Relaxed point defects in Pt2AlY (P63/mmc)

Each is one defect in a periodic cell, named by the atoms that it adds and removes. Nearby atoms may have rearranged, and its site needn't be the most stable one. Unless it was free, the lattice is the bulk crystal's, which may come from another functional.

One interstitial He atom (Al6HePt12Y6), relaxed in r2SCAN with the lattice free:
25
Lattice="-6.4875 -3.7456 0 6.4875 -3.7456 0 0 0 9.2806" pbc="T T T"
Al -0.017 -7.462 0.148
Pt -2.164 -6.223 0.736
Pt 2.13 -6.223 0.736
Pt -0.017 -2.45 0.736
Y -4.316 -4.981 2.294
Y 4.281 -4.981 2.294
Y -0.017 -4.934 2.294
Pt -2.164 -6.223 3.853
Pt 2.129 -6.223 3.853
Pt -0.017 -2.45 3.853
Al -0.017 -7.462 4.44
Al -2.18 -3.717 4.634
Al 2.145 -3.717 4.634
Pt -4.327 -4.974 5.352
Pt 4.292 -4.974 5.352
Pt -0.017 -4.948 5.352
He -0.017 -7.462 6.935
Y -2.201 -6.201 6.935
Y 2.166 -6.201 6.935
Y -0.017 -2.493 6.935
Pt -4.327 -4.974 8.518
Pt 4.292 -4.974 8.518
Pt -0.017 -4.948 8.518
Al -2.18 -3.717 9.236
Al 2.145 -3.717 9.236
